Relaxed surfaces of ZnSc9N10 (P-3m1)

Miller indices refer to the conventional cell with roughly a = 3.2 Å, c = 26.8 Å. A slab's termination, or an adsorbate's site, needn't be the most stable one. Unless it was free, the lattice is the bulk crystal's, which may come from another functional.

A (01-17) slab (50 N, 45 Sc and 5 Zn atoms), relaxed in r2SCAN with the first 40 atoms held:
100
Lattice="3.2062 0 0 -1.6031 32.8584 0 0 0 25.1842" pbc="T T F"
Zn 1.603 26.289 11.018
Sc 0 23.484 11.928
Sc 0 20.252 12.003
N 1.603 21.765 12.041
Sc 0 10.681 12.137
N 1.603 12.269 12.12
Sc 0 13.867 12.096
N 1.603 15.444 12.086
Sc 0 17.055 12.052
N 1.603 18.611 12.059
N 1.603 24.842 12.079
N 1.603 2.75 12.216
Sc 0 4.306 12.222
N 1.603 5.917 12.188
Sc 0 7.495 12.179
N 1.603 9.092 12.155
N 0 29.378 12.195
N 0 32.455 12.234
Sc 0 1.11 12.271
Sc 1.603 30.736 12.347
Zn 0 27.931 13.257
Sc 1.603 21.894 14.242
Sc 1.603 25.127 14.166
Sc 1.603 15.509 14.334
N 0 17.086 14.325
Sc 1.603 18.697 14.291
N 0 20.254 14.297
N 0 23.408 14.28
N 0 26.484 14.318
N 0 7.56 14.427
Sc 1.603 9.137 14.418
N 0 10.735 14.393
Sc 1.603 12.323 14.376
N 0 13.912 14.359
N 1.603 31.021 14.434
N 0 1.239 14.473
Sc 1.603 2.752 14.51
N 0 4.393 14.455
Sc 1.603 5.949 14.461
Sc 0 32.378 14.586
Sc 0 20.001 7.518
N 1.603 21.269 7.538
Sc 0 16.882 7.644
N 1.603 18.382 7.586
N 1.603 9.028 7.723
Sc 0 10.59 7.718
N 1.603 12.188 7.688
Sc 0 13.747 7.684
N 1.603 15.32 7.652
N 0 26.173 7.669
Sc 0 1.073 7.827
N 1.603 2.687 7.79
Sc 0 4.248 7.791
N 1.603 5.858 7.758
Sc 0 7.421 7.754
Sc 1.603 27.549 7.822
N 0 29.244 7.808
N 0 32.386 7.815
Sc 1.603 30.755 7.852
Zn 0 24.633 8.615
Sc 1.603 21.838 9.597
N 0 23.222 9.745
N 0 16.952 9.818
Sc 1.603 18.608 9.808
N 0 20.091 9.77
N 0 7.468 9.922
Sc 1.603 9.041 9.92
N 0 10.637 9.888
Sc 1.603 12.221 9.887
N 0 13.799 9.855
Sc 1.603 15.404 9.858
N 1.603 27.689 9.879
N 0 1.124 9.98
Sc 1.603 2.671 10.001
N 0 4.296 9.953
Sc 1.603 5.859 9.958
N 1.603 30.806 9.984
Sc 0 32.33 10.05
Sc 0 29.083 10.098
Zn 1.603 29.414 15.449
Sc 0 26.659 16.35
Sc 0 23.49 16.406
Sc 0 13.95 16.533
N 1.603 15.521 16.526
Sc 0 17.136 16.494
N 1.603 18.709 16.495
Sc 0 20.318 16.452
N 1.603 21.929 16.472
N 1.603 25.222 16.475
N 1.603 6.02 16.639
Sc 0 7.58 16.61
N 1.603 9.179 16.6
Sc 0 10.765 16.571
N 1.603 12.346 16.561
N 0 28.912 16.551
Sc 0 1.189 16.727
N 1.603 2.871 16.685
Sc 0 4.393 16.651
N 0 32.655 16.816
Zn 0 30.804 16.997

A (01-17) slab (50 N, 45 Sc and 5 Zn atoms), relaxed in r2SCAN with the first 40 atoms held:
100
Lattice="3.2062 0 0 -1.6031 32.8584 0 0 0 26.1702" pbc="T T F"
Sc 1.603 28.464 11.736
Sc 1.603 31.696 11.66
N 1.603 0.195 11.812
Sc 1.603 22.079 11.828
N 0 23.656 11.819
Sc 1.603 25.267 11.785
N 0 26.823 11.791
N 0 29.977 11.773
N 0 4.732 11.928
N 0 10.962 11.948
N 0 14.13 11.921
Sc 1.603 15.707 11.911
N 0 17.304 11.887
Sc 1.603 18.893 11.87
N 0 20.481 11.852
N 0 7.808 11.966
Sc 1.603 9.322 12.004
Sc 1.603 12.518 11.955
Sc 1.603 6.089 12.079
Zn 0 3.285 12.989
Sc 1.603 0.48 13.899
Sc 0 26.91 14.024
N 1.603 28.466 14.03
Sc 0 30.106 13.974
N 1.603 31.62 14.012
N 0 1.838 14.051
N 1.603 18.947 14.126
Sc 0 20.535 14.109
N 1.603 22.124 14.091
Sc 0 23.721 14.067
N 1.603 25.298 14.058
N 1.603 6.374 14.166
N 1.603 9.451 14.205
Sc 0 10.964 14.243
N 1.603 12.605 14.187
Sc 0 14.161 14.193
N 1.603 15.772 14.159
Sc 0 17.349 14.15
Sc 0 7.732 14.318
Zn 1.603 4.927 15.228
N 0 1.19 7.311
Sc 1.603 2.278 7.631
Zn 1.603 32.577 8.343
N 1.603 3.094 9.495
Sc 0 29.882 9.545
N 1.603 31.187 9.461
N 1.603 22.02 9.646
Sc 0 23.613 9.637
N 1.603 25.15 9.608
Sc 0 26.764 9.599
N 1.603 28.236 9.575
N 1.603 12.534 9.747
N 1.603 15.702 9.717
Sc 0 17.266 9.714
N 1.603 18.866 9.683
Sc 0 20.443 9.675
N 1.603 6.186 9.791
Sc 0 7.718 9.831
N 1.603 9.366 9.777
Sc 0 10.902 9.789
Sc 0 14.085 9.752
Sc 0 4.541 9.908
Zn 1.603 1.652 10.691
Sc 0 2.132 16.146
Sc 1.603 28.546 16.244
Sc 1.603 31.746 16.198
N 1.603 0.41 16.259
Sc 1.603 18.991 16.35
Sc 1.603 22.177 16.32
N 0 23.754 16.323
Sc 1.603 25.36 16.285
N 0 26.923 16.293
N 0 30.095 16.266
N 1.603 3.521 16.358
N 0 11.032 16.388
N 0 14.272 16.428
Sc 1.603 15.783 16.396
N 0 17.431 16.388
N 0 20.59 16.354
Sc 1.603 9.465 16.462
N 0 8.074 16.554
Sc 1.603 12.567 16.585
Zn 0 6.583 17.586
Sc 1.603 0.468 18.394
N 0 1.977 18.434
Sc 1.603 3.68 18.412
Sc 0 30.147 18.419
N 1.603 31.693 18.43
Sc 0 20.644 18.523
N 1.603 22.199 18.521
Sc 0 23.805 18.49
N 1.603 25.361 18.488
Sc 0 26.974 18.455
N 1.603 28.532 18.456
N 0 5.055 18.551
N 1.603 13.105 18.638
N 1.603 15.998 18.616
Sc 0 17.502 18.561
N 1.603 19.064 18.555
Sc 0 14.374 18.675

A (01-17) slab (100 N, 90 Sc and 10 Zn atoms), relaxed in r2SCAN with the first 46 atoms held:
200
Lattice="6.4123 0 0 -1.6031 32.8584 0 0 0 26.0938" pbc="T T F"
Sc 1.603 6.089 11.018
Sc 4.809 6.089 11.018
Zn 0 3.285 11.928
Zn 3.206 3.285 11.928
Sc 1.603 0.48 12.837
Sc 4.809 0.48 12.837
Sc 0 30.106 12.913
Sc 3.206 30.106 12.913
N 0 1.838 12.989
N 3.206 1.838 12.989
Sc 0 20.535 13.047
Sc 3.206 20.535 13.047
N 1.603 22.124 13.029
N 4.809 22.124 13.029
Sc 0 23.721 13.005
Sc 3.206 23.721 13.005
N 1.603 25.298 12.996
N 4.809 25.298 12.996
Sc 0 26.91 12.962
Sc 3.206 26.91 12.962
N 1.603 28.466 12.968
N 4.809 28.466 12.968
N 1.603 31.62 12.95
N 4.809 31.62 12.95
N 1.603 6.374 13.105
N 4.809 6.374 13.105
N 1.603 9.451 13.143
N 4.809 9.451 13.143
N 1.603 12.605 13.125
N 4.809 12.605 13.125
Sc 0 14.161 13.132
Sc 3.206 14.161 13.132
N 1.603 15.772 13.098
N 4.809 15.772 13.098
Sc 0 17.349 13.088
Sc 3.206 17.349 13.088
N 1.603 18.947 13.064
N 4.809 18.947 13.064
Sc 0 10.964 13.181
Sc 3.206 10.964 13.181
Sc 0 7.732 13.257
Sc 3.206 7.732 13.257
Zn 1.603 4.927 14.166
Zn 4.809 4.927 14.166
Sc 0 2.123 15.076
Sc 3.206 2.123 15.076
N 4.809 3.26 8.447
Sc 3.206 29.763 8.442
Sc 0 29.968 8.443
N 1.665 31.223 8.409
N 4.747 31.223 8.409
Zn 3.206 32.389 8.445
Sc 0 26.766 8.546
N 1.605 28.234 8.505
N 4.807 28.234 8.505
N 1.603 3.17 8.646
N 1.603 18.876 8.632
N 4.809 18.876 8.632
Sc 0 20.447 8.626
Sc 3.206 20.444 8.626
N 1.603 22.029 8.598
N 4.809 22.029 8.598
Sc 0 23.609 8.591
Sc 3.206 23.596 8.592
N 1.604 25.156 8.562
N 4.808 25.156 8.562
Sc 3.206 26.715 8.554
Sc 0 4.57 8.729
Sc 3.206 4.569 8.73
N 1.605 6.261 8.719
N 4.808 6.269 8.743
N 1.604 9.388 8.741
N 4.808 9.388 8.739
Sc 0 10.933 8.745
Sc 3.206 10.932 8.744
N 1.602 12.543 8.704
N 4.81 12.543 8.704
Sc 0 14.105 8.701
Sc 3.206 14.105 8.701
N 1.603 15.711 8.667
N 4.809 15.711 8.668
Sc 0 17.278 8.662
Sc 3.206 17.277 8.662
Sc 0.001 7.762 8.776
Sc 3.205 7.761 8.782
Zn 1.604 1.62 9.572
Zn 4.808 1.865 9.588
N 4.809 0.233 10.447
Sc 1.568 31.661 10.56
Sc 4.844 31.661 10.56
N 1.603 0.19 10.678
N 0 26.81 10.727
N 3.206 26.797 10.729
Sc 1.6 28.443 10.714
Sc 4.813 28.443 10.714
N 3.206 29.933 10.68
N 0 29.974 10.656
N 0.001 4.692 10.795
N 3.205 4.693 10.797
N 0 17.322 10.832
N 3.206 17.322 10.832
Sc 1.603 18.896 10.827
Sc 4.809 18.896 10.827
N 0 20.489 10.798
N 3.206 20.488 10.798
Sc 1.603 22.074 10.794
Sc 4.809 22.074 10.794
N 3.206 23.648 10.765
N 0 23.651 10.765
Sc 1.602 25.252 10.763
Sc 4.81 25.252 10.763
N 0 7.811 10.918
N 3.206 7.809 10.939
N 0 10.983 10.903
N 3.206 10.986 10.898
Sc 1.604 12.53 10.911
Sc 4.809 12.53 10.911
N 0 14.154 10.866
N 3.206 14.153 10.866
Sc 1.603 15.715 10.865
Sc 4.809 15.715 10.865
Sc 1.602 9.333 10.968
Sc 4.81 9.333 10.968
Sc 1.602 31.737 15.126
Sc 4.81 31.738 15.126
N 1.603 0.401 15.176
N 4.81 0.403 15.155
Sc 1.603 25.355 15.229
Sc 4.809 25.355 15.229
N 0 26.917 15.228
N 3.206 26.917 15.228
Sc 1.604 28.54 15.183
Sc 4.809 28.54 15.183
N 0 30.087 15.19
N 3.206 30.085 15.196
N 1.602 3.52 15.299
N 4.81 3.519 15.296
Sc 1.602 15.819 15.331
Sc 4.81 15.819 15.33
N 0 17.42 15.329
N 3.206 17.423 15.329
Sc 1.603 18.997 15.3
Sc 4.809 18.997 15.3
N 0 20.582 15.296
N 3.206 20.583 15.296
Sc 1.603 22.174 15.266
Sc 4.809 22.174 15.266
N 0 23.748 15.262
N 3.206 23.748 15.262
N 0 8.022 15.415
N 0 11.097 15.438
N 3.206 11.138 15.414
Sc 1.6 12.628 15.379
Sc 4.812 12.628 15.38
N 0 14.261 15.366
N 3.206 14.273 15.364
Sc 1.568 9.409 15.534
Sc 4.844 9.409 15.533
N 3.206 7.979 15.647
Zn 3.207 6.347 16.506
Zn -0.001 6.592 16.522
Sc 1.602 0.45 17.318
Sc 4.81 0.451 17.312
Sc 0 30.137 17.349
Sc 3.206 30.138 17.349
N 3.208 1.944 17.351
N -0.001 1.951 17.375
Sc 1.603 3.642 17.365
Sc 4.809 3.643 17.364
N 0 5.042 17.448
Sc 0 23.793 17.432
Sc 3.206 23.793 17.432
N 1.603 25.36 17.426
N 4.809 25.36 17.426
Sc 0 26.966 17.393
Sc 3.206 26.965 17.393
N 1.602 28.527 17.39
N 4.81 28.527 17.39
N 1.604 31.683 17.354
N 4.808 31.682 17.353
Sc 0 14.304 17.548
Sc 3.206 14.355 17.54
N 1.604 15.914 17.532
N 4.808 15.914 17.532
Sc 0 17.461 17.503
Sc 3.206 17.474 17.502
N 1.603 19.041 17.496
N 4.809 19.041 17.496
Sc 0 20.623 17.468
Sc 3.206 20.627 17.468
N 1.603 22.195 17.461
N 4.809 22.195 17.461
N 3.207 4.952 17.646
Zn 3.206 8.681 17.648
N 1.605 12.837 17.589
N 4.807 12.837 17.589
N 1.665 9.847 17.685
N 4.747 9.847 17.685
Sc 0 11.102 17.651
Sc 3.206 11.308 17.651
